Relaxed structures: I-42m Cu2HgGeS4(103) on I-42d CuGaS2(103)

1 cell of Cu2HgGeS4(103) on 1 of CuGaS2(103), with [010] along [010]; the film is strained by −2.3% and −3.4% in the plane and +3.0% along its normal. The learned potential PET-MAD placed the film on the substrate, for up to three pairs of terminations. DFT then relaxed up to 6 Å on each side of the interface, with the rest of the substrate held and the rest of the film rigid, and the same atoms of each slab alone.

The interface (32 Cu, 16 Ga, 8 Ge, 8 Hg and 64 S atoms), relaxed in r2SCAN+rVV10:
128
Lattice="5.3055 0 0 -2.6528 9.5236 0 0 0 60.48" pbc="T T F"
S -1.63 8.848 6.599
Cu 2.532 0.661 7.225
S -1.418 5.256 7.216
Cu -0.427 7.234 7.619
Ga -0.41 3.707 8.302
S 4.034 1.616 8.385
Ga 2.722 9.225 8.575
S 1.332 7.414 9.006
Cu 2.847 5.596 9.212
S 1.325 3.845 9.743
Cu 2.58 1.969 10.143
S 1.306 0.111 10.491
Ga 0.02 7.828 10.828
S -1.345 6.007 11.191
Ga 0.003 4.203 11.596
S 3.979 2.358 11.939
Cu 0 0.533 12.304
S 1.329 8.23 12.668
Cu 2.653 6.403 13.033
S 1.326 4.579 13.398
Ga 2.653 2.75 13.761
S 1.324 0.923 14.126
Ga 0 8.62 14.49
S -1.326 6.791 14.853
Cu 0 4.967 15.218
S 3.982 3.14 15.583
Cu 0 1.313 15.947
S 1.326 9.012 16.313
Ga 2.653 7.183 16.676
S 1.324 5.357 17.04
Ga 2.653 3.53 17.404
S 1.326 1.701 17.767
Cu 0 9.4 18.133
S -1.324 7.573 18.497
Cu 0 5.747 18.861
S 3.979 3.922 19.227
Ga 0 2.093 19.59
S 3.977 0.267 19.954
Ga 2.653 7.963 20.318
S 1.326 6.135 20.681
Cu 2.653 4.31 21.047
S 1.329 2.483 21.411
Cu 2.653 0.657 21.775
S -1.326 8.356 22.141
Ga 0 6.527 22.504
S 3.977 4.7 22.868
Ga 0 2.873 23.233
S 3.979 1.045 23.595
Cu 2.652 8.746 23.957
S 1.335 6.914 24.323
Cu 2.667 5.095 24.697
S 1.341 3.265 25.039
Ga 2.663 1.43 25.43
S -1.332 9.133 25.775
Ga 0.002 7.322 26.134
S -1.321 5.492 26.526
Cu -0.03 3.641 26.818
S 4.008 1.806 27.237
Cu -2.62 9.509 27.63
S 1.311 7.708 27.971
Ga 2.632 5.899 28.322
S 1.399 3.995 28.563
Ga 2.649 2.083 29.063
S 1.283 0.377 29.472
Cu -0.021 8.114 29.768
S -1.421 6.357 30.229
Hg 0.069 4.205 30.719
S 3.773 2.386 31.002
Cu 0.011 0.738 31.294
S 1.362 8.42 31.542
Ge 2.591 6.671 32.116
S 1.415 4.871 32.699
Cu 2.63 2.96 32.867
S 1.125 1.311 33.209
Hg 0.07 8.933 33.637
S -1.495 6.933 33.978
Cu -0.03 5.26 34.405
S 4.056 3.362 34.582
Ge 0.008 1.598 35.132
S 1.423 9.346 35.699
Cu 2.664 7.459 35.879
S 1.158 5.81 36.259
Hg 2.732 3.861 36.651
S 1.166 1.895 37.034
Cu 2.656 0.233 37.417
S -1.236 7.873 37.602
Ge 0.01 6.115 38.163
S 4.076 4.352 38.727
Cu 0.011 2.465 38.906
S 3.811 0.816 39.287
Hg 2.732 8.39 39.678
S 1.166 6.425 40.062
Cu 2.656 4.763 40.444
S 1.416 2.879 40.629
Ge 2.663 1.121 41.191
S -1.23 8.882 41.755
Cu 0.011 6.995 41.934
S 3.811 5.346 42.315
Hg 0.079 3.397 42.706
S 3.819 1.431 43.09
Cu 2.656 9.292 43.472
S 1.416 7.409 43.657
Ge 2.663 5.651 44.219
S 1.423 3.888 44.783
Cu 2.664 2.001 44.962
S 1.158 0.352 45.343
Hg 0.079 7.926 45.734
S -1.487 5.961 46.117
Cu 0.003 4.298 46.5
S 4.069 2.415 46.685
Ge 0.011 0.657 47.247
S 1.423 8.417 47.811
Cu 2.664 6.53 47.99
S 1.149 4.894 48.343
Hg 2.688 2.938 48.728
S 1.21 0.919 49.131
Cu -0.005 8.724 49.541
S -1.327 6.911 49.802
Ge -0.027 5.178 50.236
S 4.143 3.302 50.744
Cu 0.18 1.465 51.102
S 1.285 9.294 51.34
Cu 2.308 3.52 51.907
S 1.036 5.319 52.183
Hg 2.702 7.103 52.173
Ge 2.296 0.025 52.742
S 1.334 1.908 53.034
S -1.032 7.889 53.898

The strained slab of I-42m Cu2HgGeS4(103) alone (16 Cu, 8 Ge, 8 Hg and 32 S atoms), relaxed in r2SCAN+rVV10:
64
Lattice="5.3055 0 0 -2.6528 9.5236 0 0 0 38.4" pbc="T T F"
S -1.598 6.28 7.315
S 3.501 2.391 7.772
Cu -0.051 7.606 7.854
Hg -0.227 4.11 8.276
S 1.589 8.593 8.748
Cu 4.853 1.275 9.049
Ge 2.673 6.667 9.236
Cu 2.834 2.936 9.882
S 1.48 4.858 9.861
S 1.219 1.366 10.476
Hg 0.075 8.84 10.812
S -1.489 6.896 11.182
Cu 0.025 5.24 11.565
S 4.053 3.366 11.771
Ge 0.01 1.614 12.345
S 1.428 9.351 12.892
Cu 2.669 7.465 13.071
S 1.164 5.816 13.452
Hg 2.737 3.867 13.843
S 1.171 1.901 14.226
Cu 2.662 0.239 14.609
S -1.231 7.879 14.794
Ge 0.016 6.121 15.356
S 4.081 4.358 15.92
Cu 0.016 2.471 16.099
S 3.817 0.822 16.479
Hg 2.737 8.396 16.871
S 1.171 6.431 17.254
Cu 2.662 4.768 17.637
S 1.422 2.885 17.822
Ge 2.669 1.127 18.383
S -1.225 8.887 18.948
Cu 0.016 7 19.127
S -1.489 5.352 19.507
Hg 0.084 3.402 19.898
S 3.824 1.437 20.282
Cu 2.662 9.298 20.665
S 1.422 7.415 20.85
Ge 2.669 5.657 21.411
S 1.428 3.893 21.975
Cu 2.669 2.007 22.154
S 1.164 0.358 22.535
Hg 0.084 7.932 22.926
S -1.481 5.967 23.31
Cu 0.009 4.304 23.692
S 4.074 2.421 23.878
Ge 0.016 0.663 24.439
S 1.428 8.423 25.003
Cu 2.669 6.536 25.182
S 1.154 4.9 25.536
Hg 2.693 2.944 25.921
S 1.216 0.925 26.324
Cu 0.001 8.73 26.734
S -1.322 6.917 26.994
Ge -0.022 5.184 27.429
S 4.148 3.308 27.936
Cu 0.185 1.471 28.294
S 1.29 9.3 28.533
Cu 2.314 3.526 29.1
S 1.042 5.324 29.375
Hg 2.707 7.109 29.366
Ge 2.302 0.031 29.934
S 1.339 1.914 30.227
S -1.026 7.895 31.09

The interface (32 Cu, 16 Ga, 8 Ge, 8 Hg and 64 S atoms), relaxed in r2SCAN+rVV10:
128
Lattice="5.3055 0 0 -2.6528 9.5236 0 0 0 60.48" pbc="T T F"
S 3.842 0.803 6.683
S 1.322 6.67 7.502
Ga 2.185 8.774 7.697
S 1.344 3.039 8.408
Cu 2.83 1.152 8.649
Ga 2.302 5.022 8.604
S -1.349 8.917 9.134
Cu 0.097 7.101 9.408
S -1.229 5.278 9.927
Ga 0.002 3.321 10.207
S 3.947 1.549 10.615
Ga 2.679 9.28 10.986
S 1.323 7.458 11.328
Cu 2.633 5.607 11.681
S 1.314 3.783 12.064
Cu 2.653 1.97 12.439
S 1.326 0.145 12.805
Ga 0 7.84 13.168
S -1.329 6.013 13.532
Ga 0 4.187 13.896
S 3.979 2.358 14.259
Cu 0 0.533 14.625
S 1.329 8.23 14.989
Cu 2.653 6.403 15.353
S 1.326 4.579 15.719
Ga 2.653 2.75 16.082
S 1.324 0.923 16.446
Ga 0 8.62 16.811
S -1.326 6.791 17.173
Cu 0 4.967 17.539
S 3.982 3.14 17.903
Cu 0 1.313 18.268
S 1.326 9.012 18.633
Ga 2.653 7.183 18.996
S 1.324 5.357 19.36
Ga 2.653 3.53 19.725
S 1.326 1.701 20.088
Cu 0 9.4 20.453
S -1.324 7.573 20.818
Cu 0 5.747 21.182
S 3.979 3.922 21.548
Ga 0 2.093 21.91
S 3.977 0.267 22.275
Ga 2.653 7.963 22.639
S 1.326 6.135 23.002
Cu 2.653 4.31 23.368
S 1.329 2.483 23.732
Cu 2.653 0.657 24.096
S -1.328 8.356 24.466
Ga -0.005 6.525 24.814
S 3.98 4.697 25.192
Ga 0.009 2.861 25.563
S 3.985 1.037 25.899
Cu 2.671 8.748 26.307
S 1.335 6.915 26.633
Cu 2.654 5.082 27.008
S 1.333 3.26 27.372
Ga 2.725 1.469 27.767
S -1.297 9.155 28.114
Ga -0.014 7.315 28.428
S -1.332 5.457 28.828
Cu 0.008 3.62 29.214
S 3.96 1.847 29.57
Cu -0.008 0.081 29.885
S 1.437 7.694 30.199
Ge 2.626 5.792 30.649
S 1.323 4.064 31.015
Cu 2.648 2.263 31.345
S 1.183 0.58 31.764
Hg -0.068 8.116 32.342
S -1.509 6.082 32.533
Cu 0.048 4.439 32.835
S 4.047 2.605 33.109
Ge 0.005 0.86 33.653
S 1.47 8.575 34.24
Cu 2.665 6.655 34.417
S 1.149 5.017 34.751
Hg 2.732 3.082 35.194
S 1.179 1.105 35.548
Cu 0.014 8.968 35.941
S -1.217 7.067 36.115
Ge 0.03 5.309 36.676
S 4.095 3.546 37.24
Cu 0.031 1.659 37.419
S 3.831 0.01 37.8
Hg 2.751 7.584 38.191
S 1.186 5.619 38.575
Cu 2.676 3.956 38.958
S 1.436 2.073 39.142
Ge 2.683 0.315 39.704
S -1.21 8.075 40.268
Cu 0.031 6.188 40.447
S 3.831 4.54 40.828
Hg 0.098 2.59 41.219
S 3.838 0.625 41.603
Cu 2.676 8.486 41.985
S 1.436 6.603 42.17
Ge 2.683 4.845 42.732
S 1.443 3.082 43.296
Cu 2.684 1.194 43.475
S -1.475 9.069 43.856
Hg 0.099 7.12 44.247
S 3.838 5.155 44.63
Cu 0.023 3.492 45.013
S 4.089 1.609 45.198
Ge 2.683 9.374 45.76
S 1.443 7.611 46.324
Cu 2.684 5.724 46.503
S 1.178 4.075 46.883
Hg 2.751 2.126 47.275
S 1.186 0.161 47.658
Cu 0.023 8.022 48.041
S -1.217 6.139 48.226
Ge 0.022 4.359 48.765
S 4.079 2.602 49.341
Cu 0.056 0.734 49.549
S 1.179 8.613 49.917
Hg 2.711 6.665 50.285
S 1.238 4.607 50.627
Cu 2.85 3.038 51.222
S 1.491 1.116 51.267
Ge 0.037 8.825 51.87
Cu -0.424 4.706 52.069
S -1.061 6.904 52.327
Hg -0.224 1.861 52.843
Cu 2.616 7.899 53.234
S 3.518 3.597 53.332
S 1.065 9.212 53.798

The strained slab of I-42m Cu2HgGeS4(103) alone (16 Cu, 8 Ge, 8 Hg and 32 S atoms), relaxed in r2SCAN+rVV10:
64
Lattice="5.3055 0 0 -2.6528 9.5236 0 0 0 38.4" pbc="T T F"
S 1.63 7.589 7.325
S 1.368 4.033 8.158
Ge 2.313 5.928 8.472
S 1.056 0.644 9.007
Hg 0.062 8.379 9.055
Cu 2.345 2.43 9.299
S -1.342 6.166 9.866
Cu 0.221 4.48 10.073
S 4.17 2.665 10.466
Ge 0.006 0.787 10.967
S 1.359 8.568 11.388
Cu 2.688 6.756 11.652
S 1.225 5.048 12.073
Hg 2.708 3.035 12.495
S 1.183 1.06 12.857
Cu 0.052 8.927 13.197
S -1.217 7.067 13.402
Ge 0.03 5.309 13.964
S 4.095 3.546 14.528
Cu 0.031 1.659 14.707
S 3.831 0.01 15.088
Hg 2.751 7.584 15.479
S 1.186 5.619 15.863
Cu 2.676 3.956 16.245
S 1.436 2.073 16.43
Ge 2.683 0.315 16.992
S -1.21 8.075 17.556
Cu 0.031 6.188 17.735
S 3.831 4.54 18.116
Hg 0.098 2.59 18.507
S 3.838 0.625 18.89
Cu 2.676 8.486 19.273
S 1.436 6.603 19.458
Ge 2.683 4.845 20.02
S 1.443 3.082 20.584
Cu 2.684 1.194 20.763
S -1.475 9.069 21.143
Hg 0.099 7.12 21.535
S 3.838 5.155 21.918
Cu 0.023 3.492 22.301
S 4.089 1.609 22.486
Ge 2.683 9.374 23.047
S 1.443 7.611 23.611
Cu 2.684 5.724 23.791
S 1.178 4.075 24.171
Hg 2.751 2.126 24.562
S 1.186 0.161 24.946
Cu 0.023 8.022 25.329
S -1.217 6.139 25.514
Ge 0.022 4.359 26.053
S 4.079 2.602 26.629
Cu 0.056 0.734 26.837
S 1.179 8.613 27.204
Hg 2.711 6.665 27.573
S 1.238 4.607 27.915
Cu 2.85 3.038 28.51
S 1.491 1.116 28.554
Ge 0.037 8.825 29.158
Cu -0.424 4.706 29.357
S -1.061 6.904 29.615
Hg -0.224 1.861 30.131
Cu 2.616 7.899 30.521
S 3.518 3.597 30.619
S 1.065 9.212 31.085

The interface (32 Cu, 16 Ga, 8 Ge, 8 Hg and 64 S atoms), relaxed in r2SCAN+rVV10:
128
Lattice="5.3055 0 0 -2.6528 9.5236 0 0 0 60.48" pbc="T T F"
S -1.63 8.848 6.731
S -1.418 5.256 7.349
Cu 2.532 0.661 7.358
Cu -0.427 7.234 7.751
Ga -0.41 3.707 8.435
S 4.034 1.616 8.517
Ga 2.722 9.225 8.707
S 1.332 7.414 9.139
Cu 2.847 5.596 9.344
S 1.325 3.845 9.875
Cu 2.58 1.969 10.276
S 1.306 0.111 10.624
Ga 0.02 7.828 10.961
S -1.345 6.007 11.324
Ga 0.003 4.203 11.728
S 3.979 2.358 12.071
Cu 0 0.533 12.437
S 1.329 8.23 12.801
Cu 2.653 6.403 13.165
S 1.326 4.579 13.531
Ga 2.653 2.75 13.894
S 1.324 0.923 14.258
Ga 0 8.62 14.622
S -1.326 6.791 14.985
Cu 0 4.967 15.351
S 3.982 3.14 15.715
Cu 0 1.313 16.079
S 1.326 9.012 16.445
Ga 2.653 7.183 16.808
S 1.324 5.357 17.172
Ga 2.653 3.53 17.537
S 1.326 1.701 17.9
Cu 0 9.4 18.265
S -1.324 7.573 18.63
Cu 0 5.747 18.994
S 3.979 3.922 19.359
Ga 0 2.093 19.722
S 3.977 0.267 20.087
Ga 2.653 7.963 20.451
S 1.326 6.135 20.814
Cu 2.653 4.31 21.179
S 1.329 2.483 21.544
Cu 2.653 0.657 21.908
S -1.326 8.356 22.274
Ga 0 6.527 22.637
S 3.977 4.7 23.001
Ga 0 2.873 23.365
S 3.979 1.045 23.728
Cu 2.656 8.743 24.093
S 1.327 6.922 24.458
Cu 2.631 5.09 24.794
S 1.329 3.259 25.194
Ga 2.653 1.419 25.556
S -1.323 9.122 25.907
Ga 0.045 7.328 26.318
S -1.318 5.469 26.585
Cu -0.011 3.65 26.999
S 3.974 1.835 27.378
Cu 0.016 0.002 27.75
S 1.321 7.717 28.159
Ga 2.684 5.96 28.371
S 1.334 4.03 28.799
Ga 2.594 1.998 29.198
S 1.297 0.297 29.58
S -1.182 6.333 30.138
Ge -0.076 4.446 30.614
S 3.967 2.628 31.019
Cu -0.034 0.765 31.329
S 1.042 8.692 31.679
Hg 2.582 6.846 32.196
S 1.12 4.705 32.466
Cu 2.623 3.026 32.818
S 1.347 1.184 33.11
Ge -0.005 8.961 33.611
S -1.234 7.16 34.178
Cu -0.019 5.256 34.353
S 3.768 3.611 34.717
Hg 0.02 1.654 35.168
S 1.136 9.202 35.531
Cu 2.635 7.538 35.886
S 1.384 5.654 36.081
Ge 2.631 3.896 36.643
S 1.39 2.133 37.207
Cu 2.631 0.246 37.386
S -1.527 8.12 37.767
Hg 0.046 6.171 38.158
S 3.786 4.206 38.541
Cu -0.029 2.543 38.924
S 4.036 0.66 39.109
Ge 2.631 8.426 39.671
S 1.39 6.662 40.235
Cu 2.631 4.775 40.414
S 1.126 3.127 40.794
Hg 2.699 1.177 41.186
S -1.519 8.736 41.569
Cu -0.029 7.073 41.952
S -1.269 5.19 42.137
Ge -0.022 3.432 42.698
S 4.043 1.669 43.262
Cu 2.631 9.305 43.442
S 1.126 7.657 43.822
Hg 2.699 5.707 44.214
S 1.133 3.742 44.597
Cu 2.623 2.079 44.98
S 1.384 0.196 45.165
Ge -0.022 7.962 45.726
S -1.262 6.198 46.29
Cu -0.021 4.311 46.469
S 3.778 2.663 46.85
Hg 0.046 0.713 47.241
S 1.133 8.272 47.625
Cu 2.623 6.609 48.007
S 1.384 4.726 48.192
Ge 2.622 2.946 48.731
S 1.374 1.19 49.308
Cu 0.003 8.845 49.516
S -1.526 7.2 49.883
Hg 0.006 5.253 50.251
S 3.838 3.194 50.593
Cu 0.145 1.625 51.189
S 1.439 9.226 51.233
Ge 2.637 7.413 51.837
Cu 2.177 3.293 52.035
S 1.54 5.491 52.294
Hg 2.377 0.448 52.81
Cu -0.089 6.486 53.2
S 0.813 2.184 53.298
S -1.64 7.799 53.764
